Relaxed structures: CaPt2AuO6

In CaPt2AuO6, one O atom in 18 (3-fold site) was replaced by B, C or F. All runs used one cell of 30 atoms, in which the atoms and the lattice relaxed.

CaPt2AuO6 (C2/m), relaxed in PBEsol:
{"group": "C2/m", "cell": {"a": 7.188, "b": 10.193, "c": 3.324, "beta": 90.02}, "sites": [["Au", "2b", 0, 0.5, 0], ["Ca", "2a", 0, 0, 0], ["O", "4h", 0, 0.1602, 0.5], ["O", "8j", 0.2067, 0.3665, 0], ["Pt", "4f", 0.25, 0.25, 0.5]]}

B substituting for O (3-fold site) in CaPt2AuO6 (C2/m), 1 in 18, relaxed in PBEsol:
30
Lattice="-3.6179 5.1377 3.2936 -3.5859 -5.1341 3.3234 7.2187 -0.0322 3.3248" pbc="T T T"
O 0.024 -1.619 1.641
O -0.024 1.669 1.642
O 2.073 1.334 3.171
O -2.083 -1.364 3.299
O 2.124 -1.386 3.345
Ca 0.024 0.021 3.306
Au 3.638 -0.036 3.283
O -2.124 1.388 3.301
O -1.469 3.74 3.311
O -1.45 -3.827 3.453
Pt 5.425 -2.554 4.95
Pt -1.794 -2.569 4.974
Pt 1.823 -2.592 4.989
O 0.022 -1.675 4.971
O -0.015 1.639 4.973
Pt -1.81 2.56 4.967
Pt 1.779 2.592 4.991
O 1.555 -3.817 6.618
O -2.088 -1.365 6.624
O 2.122 -1.398 6.631
Ca 0.001 -0.031 6.627
Au 3.623 -0.029 6.617
Ca -7.053 0.055 6.623
O -2.109 1.363 6.645
O 2.113 1.36 6.611
B 1.254 3.562 6.63
Au -3.58 -0.016 6.694
Pt 1.819 -2.593 8.291
O 0.021 -1.644 8.304
O 0.017 1.635 8.293

C substituting for O (3-fold site) in CaPt2AuO6 (C2/m), 1 in 18, relaxed in PBEsol:
30
Lattice="-3.6106 5.1246 3.2979 -3.6064 -5.1238 3.3014 7.2201 -0.0041 3.303" pbc="T T T"
O 0.008 -1.624 1.645
Pt -1.801 2.557 1.646
O 0.002 1.659 1.652
O -1.466 -3.753 3.337
O -2.106 -1.363 3.289
O 2.092 -1.368 3.304
Au 3.632 -0.058 3.283
Ca 0.019 0.021 3.3
O -2.119 1.368 3.296
O 2.14 1.37 3.269
O -1.483 3.754 3.3
Pt 5.396 -2.51 4.892
O -0.012 1.657 4.948
Pt -1.817 2.56 4.949
Pt -1.796 -2.56 4.957
Pt 1.804 -2.569 4.958
O 0.006 -1.653 4.954
Pt 1.776 2.607 5.001
O 1.534 -3.792 6.596
O -2.116 -1.355 6.612
O 2.111 -1.376 6.603
Ca -7.101 0.043 6.601
Au -3.606 0.004 6.627
Ca -0.015 -0.015 6.602
Au 3.614 -0.011 6.596
O 2.108 1.347 6.594
O -2.119 1.364 6.612
C 1.345 3.631 6.596
O 0.011 -1.64 8.257
O 0.006 1.659 8.255

F substituting for O (3-fold site) in CaPt2AuO6 (C2/m), 1 in 18, relaxed in PBEsol:
30
Lattice="-3.614 5.116 3.3613 -3.5655 -5.0857 3.3674 7.1865 -0.036 3.3723" pbc="T T T"
O 0.02 -1.656 1.688
O -0.033 1.634 1.673
Au 3.543 0.041 3.317
O 2.035 1.372 3.288
O -2.107 -1.352 3.383
O 2.109 -1.383 3.362
Ca -0.029 -0.019 3.364
O -2.113 1.382 3.355
O -1.494 3.724 3.378
O -1.465 -3.77 3.47
O -0.007 1.605 5.039
Pt 1.801 2.509 4.995
Pt 1.824 -2.554 5.053
Pt -1.804 -2.528 5.05
O 0.019 -1.633 5.051
Pt -5.358 2.507 5.106
Pt -1.8 2.543 5.053
O 1.503 -3.722 6.717
O 2.115 -1.369 6.726
O -2.084 -1.345 6.702
Ca -7.128 0.036 6.735
Ca 0.019 0.007 6.731
Au 3.593 -0.008 6.72
O 2.109 1.377 6.718
Au -3.577 0.001 6.785
O -2.097 1.371 6.754
F 1.513 3.76 6.77
Pt 1.807 -2.555 8.411
O 0.011 -1.63 8.417
O 0.001 1.602 8.435
